Relaxed structures from a DFT study of interstitial N at the metastable form of the coincidence interface of NiAl(110) with N-terminated wurtzite AlN(000-1)

They can include metastable forms and reference structures, such as a clean host or a free molecule. Learned potentials proposed many of the starting structures, and made any amorphous part.

A slab (Al98N45Ni54, net moment 6.8 μB), relaxed in r2SCAN with the first 38 atoms held:
197
Lattice="0 8.0993 0 -11.4542 0 0 0 0 35.63" pbc="T T F"
N -9.821 0.411 13.834
N -4.625 1.876 13.835
N -7.736 2.589 13.781
N -10.871 3.323 13.76
N -2.55 4.084 13.802
N -5.661 4.83 13.828
N -8.753 5.549 13.825
N -0.423 6.28 13.809
N -3.589 7.029 13.772
N -6.723 7.764 13.758
N -1.492 1.144 13.863
Al -2.197 5.852 14.303
Al -3.248 0.661 14.429
Al -6.376 1.395 14.372
Al -9.485 2.189 14.405
Al -10.5 5.042 14.375
Al -5.342 6.616 14.374
Al -1.157 2.929 14.454
Al -4.289 3.638 14.496
Al -7.391 4.315 14.469
Al -8.442 7.317 14.474
Al -0.1 8.026 14.504
Ni -9.312 3.598 16.742
Ni -6.408 7.71 16.663
Ni -3.569 7.716 16.778
Al -7.868 1.613 16.922
Al -4.984 1.639 16.898
Al -2.144 1.629 16.937
Ni -6.478 3.649 16.888
Ni -0.73 3.635 16.87
Ni -3.63 3.664 16.94
Ni -9.245 7.667 16.92
Al -10.753 1.602 16.951
Al -10.72 5.675 17.004
Al -7.865 5.667 16.959
Al -5.024 5.658 16.972
Al -2.141 5.668 17.018
Ni -0.677 7.699 16.954
N -6.367 1.45 6.545
N -4.283 3.671 6.541
N -10.532 5.139 6.515
N -0.119 8.079 6.5
N -3.243 0.728 6.624
N -9.49 2.199 6.629
N -1.164 2.924 6.631
N -7.407 4.399 6.618
N -2.197 5.879 6.639
N -5.324 6.611 6.552
N -8.446 7.353 6.626
Al -9.891 0.412 6.948
Al -1.443 1.11 6.947
Al -4.662 1.942 6.921
Al -5.611 4.864 6.918
Al -0.391 6.337 6.904
Al -6.646 7.802 6.928
Al -7.696 2.593 6.961
Al -10.859 3.439 6.965
Al -2.588 4.093 6.974
Al -8.842 5.564 6.952
Al -3.63 7.045 6.976
N -9.813 0.405 8.892
N -1.506 1.153 8.892
N -4.601 1.864 8.894
N -7.755 2.628 8.901
N -10.869 3.333 8.909
N -2.522 4.093 8.911
N -5.671 4.809 8.892
N -8.77 5.562 8.895
N -0.459 6.295 8.902
N -3.558 7.034 8.92
N -6.716 7.764 8.903
Al -3.238 0.702 9.441
Al -6.358 1.428 9.38
Al -9.488 2.158 9.433
Al -1.162 2.898 9.439
Al -4.287 3.633 9.395
Al -7.402 4.382 9.434
Al -10.53 5.114 9.389
Al -2.183 5.85 9.442
Al -5.333 6.575 9.38
Al -8.447 7.32 9.431
Al -0.121 8.058 9.394
N -6.363 1.452 11.326
N -9.49 2.177 11.346
N -4.291 3.659 11.337
N -10.521 5.129 11.338
N -5.331 6.599 11.325
N -8.465 7.338 11.348
N -0.123 8.087 11.344
N -3.239 0.723 11.365
N -1.17 2.917 11.353
N -7.407 4.394 11.354
N -2.197 5.866 11.37
Al -6.712 7.788 11.837
Al -9.833 0.425 11.903
Al -1.493 1.164 11.92
Al -4.625 1.907 11.886
Al -7.742 2.629 11.862
Al -10.872 3.365 11.855
Al -2.551 4.099 11.882
Al -5.661 4.844 11.888
Al -8.776 5.579 11.894
Al -0.437 6.321 11.872
Al -3.59 7.057 11.851
Al -10.715 3.633 18.891
Al -7.886 3.632 18.889
Al -5.025 3.645 18.928
Al -2.144 3.646 18.924
Al -10.717 7.69 18.942
Al -7.831 7.692 18.892
Al -5.021 7.704 18.855
Al -2.17 7.701 18.913
Ni -9.285 1.589 18.954
Ni -6.432 1.635 18.952
Ni -3.597 1.638 18.977
Ni -0.719 1.613 18.978
Ni -9.269 5.666 18.991
Ni -6.446 5.653 18.996
Ni -3.606 5.676 18.97
Ni -0.7 5.671 18.973
Ni -9.294 3.64 20.93
Ni -0.704 3.641 20.932
Ni -6.429 7.692 20.935
Ni -3.595 7.699 20.939
Al -10.725 1.616 20.966
Al -7.862 1.615 20.969
Al -5.015 1.616 20.975
Al -2.153 1.618 20.975
Ni -6.443 3.642 20.96
Ni -3.586 3.645 20.965
Al -10.729 5.666 20.975
Al -7.863 5.668 20.988
Al -5.007 5.674 20.984
Al -2.152 5.672 20.973
Ni -9.279 7.691 20.966
Ni -0.72 7.695 20.965
Ni -9.295 1.61 22.984
Ni -6.434 1.634 22.992
Ni -3.59 1.624 22.998
Ni -0.708 1.61 22.979
Al -10.725 3.642 22.98
Al -7.881 3.64 22.98
Al -5.015 3.642 22.992
Al -2.131 3.643 22.968
Ni -6.429 5.647 22.991
Ni -9.3 5.678 22.988
Ni -3.579 5.659 23.005
Ni -0.72 5.676 22.989
Al -10.723 7.693 22.983
Al -7.844 7.695 23.003
Al -5.02 7.693 23.012
Al -2.168 7.693 22.998
Al -10.716 1.619 24.994
Al -7.863 1.616 24.994
Al -5.025 1.618 25.034
Al -2.155 1.613 24.985
Ni -9.278 3.644 25.05
Ni -3.563 3.643 24.982
Ni -0.706 3.639 25.005
Ni -6.472 3.651 25.026
Al -10.739 5.665 24.985
Al -7.859 5.674 24.976
Al -5.005 5.676 25.021
Al -2.148 5.676 25.02
Ni -9.278 7.689 25.042
Ni -0.69 7.697 25.003
Ni -6.452 7.699 25.127
Ni -3.621 7.698 25.085
Ni -0.718 1.633 26.939
Ni -9.298 5.675 26.908
Ni -9.276 1.599 26.971
Ni -3.569 1.621 27.028
Ni -6.498 1.675 27.007
Al -4.982 3.642 26.962
Al -2.145 3.657 27.013
Ni -6.451 5.634 26.959
Ni -0.673 5.657 27.007
Al -2.106 7.689 26.982
Al -10.689 3.634 27.062
Ni -3.6 5.683 27.072
Al -10.683 7.694 27.077
Al -7.923 3.626 27.21
Al -7.897 7.672 27.193
Al -5.076 7.718 27.186
Ni -7.961 5.455 28.848
Al -10.784 1.603 28.945
Ni -6.191 3.701 28.902
Ni -3.599 3.658 28.941
Ni -0.728 3.653 28.901
Ni -0.739 7.683 28.912
Al -10.6 5.675 29.003
Ni -3.244 7.695 29.007
Al -5.059 1.537 29.102
Al -2.087 1.685 29.149
Al -2.076 5.614 29.144
Al -5.207 5.867 29.121
N -5.128 7.754 29.194

A slab (Al98N45Ni54, net moment 3.8 μB), relaxed in r2SCAN with the first 38 atoms held:
197
Lattice="0 8.0993 0 -11.4542 0 0 0 0 35.63" pbc="T T F"
N -9.821 0.411 13.834
N -4.625 1.876 13.835
N -7.736 2.589 13.781
N -10.871 3.323 13.76
N -2.55 4.084 13.802
N -5.661 4.83 13.828
N -8.753 5.549 13.825
N -0.423 6.28 13.809
N -3.589 7.029 13.772
N -6.723 7.764 13.758
N -1.492 1.144 13.863
Al -2.197 5.852 14.303
Al -3.248 0.661 14.429
Al -6.376 1.395 14.372
Al -9.485 2.189 14.405
Al -10.5 5.042 14.375
Al -5.342 6.616 14.374
Al -1.157 2.929 14.454
Al -4.289 3.638 14.496
Al -7.391 4.315 14.469
Al -8.442 7.317 14.474
Al -0.1 8.026 14.504
Ni -9.312 3.598 16.742
Ni -6.408 7.71 16.663
Ni -3.569 7.716 16.778
Al -7.868 1.613 16.922
Al -4.984 1.639 16.898
Al -2.144 1.629 16.937
Ni -6.478 3.649 16.888
Ni -0.73 3.635 16.87
Ni -3.63 3.664 16.94
Ni -9.245 7.667 16.92
Al -10.753 1.602 16.951
Al -10.72 5.675 17.004
Al -7.865 5.667 16.959
Al -5.024 5.658 16.972
Al -2.141 5.668 17.018
Ni -0.677 7.699 16.954
N -1.039 2.9 4.196
N -0.92 2.881 5.284
N -3.219 0.779 6.508
N -9.44 2.161 6.481
N -4.342 3.682 6.476
N -10.557 5.112 6.504
N -0.084 8.061 6.535
N -6.334 1.455 6.641
N -7.442 4.409 6.63
N -2.197 5.957 6.558
N -5.329 6.616 6.566
N -8.444 7.362 6.63
Al -9.862 0.473 6.934
Al -4.538 1.949 6.924
Al -5.649 4.861 6.918
Al -8.867 5.593 6.946
Al -0.43 6.298 6.901
Al -3.602 7.126 6.863
Al -1.545 0.798 7.048
Al -7.769 2.603 6.966
Al -10.549 3.424 7.004
Al -2.848 4.397 7.043
Al -6.659 7.762 6.987
N -9.802 0.388 8.905
N -1.481 1.156 8.888
N -4.633 1.879 8.9
N -7.726 2.623 8.909
N -10.888 3.326 8.863
N -2.526 4.073 8.866
N -5.674 4.826 8.894
N -8.772 5.555 8.894
N -0.444 6.297 8.925
N -3.575 7.039 8.915
N -6.716 7.782 8.918
Al -3.256 0.703 9.402
Al -6.357 1.439 9.437
Al -9.477 2.14 9.403
Al -1.165 2.898 9.435
Al -4.308 3.631 9.407
Al -7.397 4.382 9.438
Al -10.539 5.116 9.392
Al -2.184 5.868 9.399
Al -5.318 6.584 9.39
Al -8.454 7.314 9.441
Al -0.091 8.048 9.415
N -3.237 0.73 11.349
N -9.491 2.18 11.329
N -1.17 2.921 11.341
N -4.29 3.662 11.338
N -10.518 5.12 11.337
N -5.335 6.602 11.334
N -6.363 1.45 11.355
N -7.406 4.393 11.357
N -2.199 5.862 11.351
N -8.463 7.334 11.355
N -0.122 8.088 11.357
Al -3.586 7.06 11.835
Al -6.713 7.784 11.85
Al -9.832 0.427 11.9
Al -1.496 1.165 11.916
Al -4.619 1.906 11.89
Al -7.747 2.631 11.865
Al -10.871 3.361 11.857
Al -2.55 4.104 11.883
Al -5.662 4.847 11.892
Al -8.776 5.576 11.896
Al -0.441 6.317 11.861
Al -10.716 3.633 18.892
Al -7.885 3.632 18.89
Al -5.026 3.645 18.93
Al -2.144 3.646 18.926
Al -10.715 7.691 18.94
Al -7.833 7.693 18.891
Al -5.023 7.704 18.854
Al -2.169 7.701 18.912
Ni -9.284 1.591 18.953
Ni -6.434 1.634 18.952
Ni -3.597 1.637 18.979
Ni -0.718 1.614 18.978
Ni -9.267 5.665 18.99
Ni -6.448 5.654 18.996
Ni -3.607 5.677 18.971
Ni -0.698 5.671 18.974
Ni -9.292 3.641 20.931
Ni -0.702 3.642 20.936
Ni -6.436 7.693 20.931
Ni -3.597 7.699 20.934
Al -10.721 1.618 20.966
Al -7.865 1.616 20.971
Al -5.019 1.618 20.974
Al -2.151 1.619 20.973
Ni -6.448 3.644 20.965
Ni -3.587 3.645 20.968
Al -10.725 5.666 20.976
Al -7.866 5.668 20.99
Al -5.011 5.673 20.982
Al -2.149 5.673 20.971
Ni -9.28 7.692 20.966
Ni -0.712 7.696 20.962
Ni -9.293 1.613 22.992
Ni -6.444 1.629 22.995
Ni -3.594 1.62 22.988
Ni -0.699 1.612 22.975
Al -10.719 3.644 22.983
Al -7.883 3.641 22.993
Al -5.021 3.643 22.996
Al -2.132 3.643 22.971
Ni -9.298 5.677 22.997
Ni -6.439 5.655 22.992
Ni -3.581 5.664 22.993
Ni -0.709 5.676 22.986
Al -10.718 7.694 22.99
Al -7.855 7.696 23.007
Al -5.026 7.693 22.998
Al -2.156 7.693 22.982
Al -10.713 1.619 25.002
Al -7.866 1.617 25.017
Al -5.036 1.618 25.027
Al -2.147 1.615 24.963
Ni -6.477 3.647 25.045
Ni -3.571 3.641 24.988
Ni -0.693 3.638 25.008
Al -10.738 5.668 24.996
Al -7.861 5.672 24.998
Al -5.013 5.674 25.009
Al -2.138 5.674 24.996
Ni -3.606 7.699 25.029
Ni -0.684 7.698 25.011
Ni -9.282 3.646 25.069
Ni -9.279 7.689 25.066
Ni -6.463 7.697 25.102
Ni -0.729 1.621 26.94
Ni -9.316 5.678 26.931
Ni -9.295 1.602 26.992
Ni -3.548 1.603 26.974
Al -4.974 3.643 26.975
Al -2.149 3.655 26.991
Ni -6.432 5.661 26.988
Ni -3.571 5.699 27.007
Ni -0.695 5.674 27.019
Al -2.128 7.692 26.981
Ni -6.495 1.643 27.055
Al -10.703 3.638 27.088
Al -10.686 7.697 27.103
Al -5.066 7.713 27.122
Al -7.915 3.634 27.212
Al -7.881 7.674 27.229
Ni -6.204 3.698 28.898
Ni -3.537 3.669 28.924
Ni -0.793 3.664 28.905
Ni -7.956 5.494 28.852
Ni -3.499 7.705 28.907
Ni -0.782 7.688 28.912
Al -10.839 1.626 28.962
Al -4.943 1.632 29.035
Al -10.634 5.661 29.016
Al -5.018 5.731 29.072
Al -2.14 5.679 29.148
Al -2.144 1.633 29.151

A slab (Al98N44Ni54, net moment 2.4 μB), relaxed in r2SCAN with the first 38 atoms held:
196
Lattice="0 8.0993 0 -11.4542 0 0 0 0 35.63" pbc="T T F"
N -9.821 0.411 13.834
N -4.625 1.876 13.835
N -7.736 2.589 13.781
N -10.871 3.323 13.76
N -2.55 4.084 13.802
N -5.661 4.83 13.828
N -8.753 5.549 13.825
N -0.423 6.28 13.809
N -3.589 7.029 13.772
N -6.723 7.764 13.758
N -1.492 1.144 13.863
Al -2.197 5.852 14.303
Al -3.248 0.661 14.429
Al -6.376 1.395 14.372
Al -9.485 2.189 14.405
Al -10.5 5.042 14.375
Al -5.342 6.616 14.374
Al -1.157 2.929 14.454
Al -4.289 3.638 14.496
Al -7.391 4.315 14.469
Al -8.442 7.317 14.474
Al -0.1 8.026 14.504
Ni -9.312 3.598 16.742
Ni -6.408 7.71 16.663
Ni -3.569 7.716 16.778
Al -7.868 1.613 16.922
Al -4.984 1.639 16.898
Al -2.144 1.629 16.937
Ni -6.478 3.649 16.888
Ni -0.73 3.635 16.87
Ni -3.63 3.664 16.94
Ni -9.245 7.667 16.92
Al -10.753 1.602 16.951
Al -10.72 5.675 17.004
Al -7.865 5.667 16.959
Al -5.024 5.658 16.972
Al -2.141 5.668 17.018
Ni -0.677 7.699 16.954
N -3.241 0.726 6.537
N -9.488 2.197 6.511
N -4.283 3.665 6.541
N -10.532 5.138 6.512
N -6.365 1.456 6.627
N -1.154 2.933 6.635
N -7.404 4.409 6.625
N -2.202 5.884 6.635
N -5.323 6.605 6.56
N -8.446 7.354 6.626
N -0.125 8.079 6.628
Al -4.563 1.915 6.916
Al -10.802 3.393 6.901
Al -5.604 4.855 6.929
Al -3.618 7.105 6.929
Al -9.816 0.498 6.954
Al -1.552 1.147 6.971
Al -7.8 2.622 6.955
Al -2.589 4.099 6.972
Al -8.848 5.567 6.95
Al -0.401 6.265 6.962
Al -6.655 7.75 6.969
N -9.832 0.385 8.895
N -1.476 1.145 8.906
N -4.627 1.87 8.896
N -7.729 2.619 8.901
N -10.877 3.348 8.899
N -2.523 4.088 8.911
N -5.671 4.816 8.896
N -8.764 5.56 8.896
N -0.463 6.31 8.908
N -3.562 7.02 8.914
N -6.717 7.782 8.908
Al -3.239 0.695 9.392
Al -6.358 1.44 9.429
Al -9.494 2.164 9.379
Al -1.149 2.903 9.437
Al -4.292 3.634 9.393
Al -7.397 4.376 9.434
Al -10.527 5.109 9.384
Al -2.197 5.848 9.443
Al -5.322 6.576 9.381
Al -8.455 7.317 9.435
Al -0.118 8.06 9.449
N -3.239 0.725 11.345
N -6.363 1.45 11.349
N -9.49 2.176 11.322
N -4.292 3.66 11.337
N -10.521 5.132 11.336
N -5.334 6.601 11.326
N -8.463 7.339 11.349
N -1.171 2.918 11.354
N -7.408 4.393 11.355
N -2.195 5.866 11.37
N -0.122 8.083 11.369
Al -10.869 3.363 11.845
Al -3.589 7.062 11.843
Al -6.712 7.785 11.846
Al -9.829 0.43 11.903
Al -1.5 1.167 11.918
Al -4.619 1.906 11.885
Al -7.749 2.629 11.86
Al -2.551 4.098 11.881
Al -5.661 4.844 11.888
Al -8.776 5.579 11.893
Al -0.437 6.316 11.88
Al -10.716 3.633 18.892
Al -7.886 3.632 18.89
Al -5.026 3.645 18.93
Al -2.144 3.646 18.926
Al -10.715 7.691 18.94
Al -7.833 7.693 18.891
Al -5.023 7.704 18.854
Al -2.169 7.701 18.913
Ni -9.284 1.591 18.953
Ni -6.434 1.635 18.952
Ni -3.597 1.637 18.979
Ni -0.718 1.614 18.978
Ni -9.267 5.666 18.99
Ni -6.448 5.654 18.996
Ni -3.607 5.677 18.971
Ni -0.698 5.671 18.974
Ni -9.292 3.641 20.931
Ni -0.702 3.642 20.935
Ni -6.436 7.694 20.931
Ni -3.597 7.7 20.934
Al -10.721 1.618 20.966
Al -7.865 1.616 20.971
Al -5.019 1.618 20.974
Al -2.151 1.619 20.973
Ni -6.448 3.644 20.965
Ni -3.587 3.646 20.967
Al -10.725 5.667 20.976
Al -7.866 5.668 20.99
Al -5.011 5.673 20.982
Al -2.149 5.673 20.971
Ni -9.28 7.692 20.966
Ni -0.712 7.696 20.962
Ni -9.292 1.613 22.992
Ni -6.444 1.629 22.995
Ni -3.594 1.62 22.988
Ni -0.699 1.612 22.975
Al -10.719 3.644 22.983
Al -7.883 3.641 22.993
Al -5.021 3.643 22.995
Al -2.132 3.644 22.971
Ni -9.298 5.678 22.997
Ni -6.439 5.655 22.992
Ni -3.581 5.664 22.993
Ni -0.709 5.676 22.986
Al -10.718 7.694 22.99
Al -7.855 7.696 23.007
Al -5.026 7.694 22.998
Al -2.156 7.694 22.983
Al -10.712 1.619 25.002
Al -7.866 1.617 25.017
Al -5.036 1.618 25.027
Al -2.146 1.616 24.963
Ni -6.477 3.647 25.045
Ni -3.571 3.641 24.988
Ni -0.693 3.638 25.008
Al -10.738 5.668 24.996
Al -7.861 5.672 24.998
Al -5.013 5.675 25.009
Al -2.138 5.675 24.996
Ni -3.606 7.7 25.029
Ni -0.684 7.699 25.011
Ni -9.282 3.646 25.069
Ni -9.279 7.69 25.066
Ni -6.463 7.698 25.102
Ni -0.729 1.621 26.94
Ni -9.316 5.679 26.931
Ni -9.295 1.603 26.992
Ni -3.548 1.604 26.974
Al -4.974 3.643 26.974
Al -2.149 3.656 26.991
Ni -6.432 5.661 26.988
Ni -3.571 5.7 27.007
Ni -0.695 5.674 27.018
Al -2.128 7.693 26.981
Ni -6.495 1.644 27.055
Al -10.702 3.638 27.088
Al -10.686 7.697 27.103
Al -5.066 7.713 27.122
Al -7.915 3.635 27.212
Al -7.881 7.674 27.229
Ni -6.204 3.699 28.897
Ni -3.537 3.67 28.924
Ni -0.793 3.664 28.905
Ni -7.956 5.494 28.852
Ni -3.498 7.706 28.907
Ni -0.782 7.689 28.912
Al -10.839 1.626 28.962
Al -4.943 1.632 29.035
Al -10.634 5.661 29.016
Al -5.018 5.732 29.072
Al -2.14 5.68 29.148
Al -2.144 1.633 29.151

A slab (Al98N45Ni54, net moment 6.8 μB), relaxed in r2SCAN with the first 38 atoms held:
197
Lattice="0 8.0993 0 -11.4542 0 0 0 0 35.63" pbc="T T F"
N -9.821 0.411 13.834
N -4.625 1.876 13.835
N -7.736 2.589 13.781
N -10.871 3.323 13.76
N -2.55 4.084 13.802
N -5.661 4.83 13.828
N -8.753 5.549 13.825
N -0.423 6.28 13.809
N -3.589 7.029 13.772
N -6.723 7.764 13.758
N -1.492 1.144 13.863
Al -2.197 5.852 14.303
Al -3.248 0.661 14.429
Al -6.376 1.395 14.372
Al -9.485 2.189 14.405
Al -10.5 5.042 14.375
Al -5.342 6.616 14.374
Al -1.157 2.929 14.454
Al -4.289 3.638 14.496
Al -7.391 4.315 14.469
Al -8.442 7.317 14.474
Al -0.1 8.026 14.504
Ni -9.312 3.598 16.742
Ni -6.408 7.71 16.663
Ni -3.569 7.716 16.778
Al -7.868 1.613 16.922
Al -4.984 1.639 16.898
Al -2.144 1.629 16.937
Ni -6.478 3.649 16.888
Ni -0.73 3.635 16.87
Ni -3.63 3.664 16.94
Ni -9.245 7.667 16.92
Al -10.753 1.602 16.951
Al -10.72 5.675 17.004
Al -7.865 5.667 16.959
Al -5.024 5.658 16.972
Al -2.141 5.668 17.018
Ni -0.677 7.699 16.954
N -6.367 1.449 6.546
N -4.283 3.671 6.54
N -10.532 5.139 6.515
N -0.119 8.079 6.5
N -3.243 0.728 6.624
N -9.49 2.199 6.629
N -1.165 2.924 6.631
N -7.407 4.399 6.618
N -2.197 5.879 6.639
N -5.324 6.611 6.552
N -8.447 7.353 6.625
Al -9.89 0.412 6.948
Al -1.444 1.11 6.947
Al -4.662 1.942 6.921
Al -5.611 4.864 6.919
Al -0.391 6.337 6.904
Al -6.647 7.802 6.928
Al -7.696 2.594 6.962
Al -10.859 3.439 6.965
Al -2.588 4.093 6.973
Al -8.841 5.565 6.952
Al -3.629 7.045 6.976
N -9.813 0.405 8.892
N -1.506 1.153 8.892
N -4.601 1.864 8.894
N -7.755 2.627 8.901
N -10.869 3.333 8.91
N -2.522 4.093 8.911
N -5.671 4.809 8.892
N -8.77 5.562 8.896
N -0.459 6.295 8.902
N -3.558 7.034 8.92
N -6.716 7.764 8.903
Al -3.238 0.702 9.441
Al -6.358 1.427 9.38
Al -9.488 2.158 9.433
Al -1.162 2.898 9.439
Al -4.287 3.632 9.395
Al -7.402 4.382 9.434
Al -10.53 5.114 9.389
Al -2.183 5.85 9.441
Al -5.333 6.575 9.38
Al -8.447 7.32 9.43
Al -0.121 8.058 9.394
N -6.363 1.452 11.326
N -9.49 2.177 11.346
N -4.291 3.659 11.337
N -10.521 5.129 11.338
N -5.331 6.599 11.326
N -8.465 7.338 11.348
N -0.123 8.087 11.344
N -3.239 0.723 11.365
N -1.17 2.917 11.353
N -7.407 4.394 11.354
N -2.197 5.866 11.37
Al -6.712 7.788 11.837
Al -9.833 0.425 11.903
Al -1.494 1.164 11.92
Al -4.625 1.906 11.886
Al -7.742 2.629 11.862
Al -10.872 3.365 11.854
Al -2.551 4.099 11.882
Al -5.661 4.844 11.888
Al -8.776 5.579 11.893
Al -0.437 6.321 11.871
Al -3.59 7.057 11.851
Al -10.717 3.632 18.892
Al -7.886 3.63 18.889
Al -5.025 3.644 18.929
Al -2.144 3.645 18.925
Al -10.715 7.691 18.941
Al -7.835 7.694 18.892
Al -5.023 7.705 18.856
Al -2.168 7.702 18.914
Ni -9.285 1.59 18.957
Ni -6.434 1.634 18.958
Ni -3.597 1.637 18.982
Ni -0.717 1.614 18.982
Ni -9.269 5.663 18.983
Ni -6.448 5.655 18.99
Ni -3.605 5.677 18.97
Ni -0.699 5.672 18.972
Ni -9.294 3.637 20.93
Ni -0.702 3.641 20.934
Ni -6.441 7.695 20.934
Ni -3.596 7.702 20.937
Al -10.721 1.616 20.973
Al -7.869 1.616 20.977
Al -5.021 1.618 20.979
Al -2.148 1.619 20.978
Ni -6.448 3.644 20.959
Ni -3.587 3.645 20.968
Al -10.727 5.666 20.971
Al -7.87 5.668 20.98
Al -5.01 5.675 20.974
Al -2.147 5.674 20.969
Ni -9.282 7.689 20.966
Ni -0.708 7.696 20.965
Ni -9.297 1.632 23.014
Ni -6.451 1.63 23.006
Ni -3.592 1.615 22.991
Ni -0.693 1.606 22.985
Al -10.725 3.648 22.985
Al -7.881 3.646 22.988
Al -5.018 3.642 22.992
Al -2.131 3.643 22.97
Ni -9.302 5.675 22.979
Ni -6.439 5.659 22.965
Ni -3.58 5.67 22.983
Ni -0.706 5.678 22.983
Al -10.71 7.696 23.003
Al -7.865 7.7 23.013
Al -5.035 7.697 22.999
Al -2.146 7.694 22.991
Al -10.718 1.625 25.016
Al -7.873 1.629 25.029
Al -5.039 1.613 25.027
Al -2.142 1.613 24.967
Ni -6.463 3.639 25.035
Ni -3.563 3.637 24.987
Ni -0.706 3.645 25.014
Al -10.741 5.674 24.993
Al -7.857 5.672 24.96
Al -5.008 5.678 24.982
Al -2.143 5.68 24.99
Ni -3.611 7.702 25.015
Ni -0.652 7.696 25.043
Ni -9.286 3.658 25.072
Ni -9.276 7.708 25.114
Ni -6.5 7.705 25.124
Ni -9.277 5.55 26.863
Ni -6.416 5.66 26.909
Ni -9.313 1.633 26.995
Ni -3.551 1.609 26.972
Ni -0.732 1.619 26.957
Al -4.975 3.64 26.97
Al -2.149 3.662 26.997
Ni -3.585 5.703 27.007
Ni -0.723 5.704 27.018
Al -2.153 7.7 26.96
Ni -6.498 1.622 27.062
Al -10.723 3.644 27.095
Al -5.074 7.711 27.108
Al -7.877 3.61 27.227
Al -10.63 7.692 27.199
Al -7.923 7.702 27.372
N -9.173 6.633 28.487
Ni -7.705 5.557 28.844
Ni -6.172 3.651 28.909
Ni -3.538 3.685 28.922
Ni -0.794 3.737 28.931
Ni -3.526 7.724 28.898
Ni -0.874 7.746 28.898
Al -4.947 1.61 29.04
Al -10.882 1.688 28.987
Al -5.077 5.739 29.062
Al -10.782 5.777 29.054
Al -2.171 1.678 29.164
Al -2.201 5.715 29.166
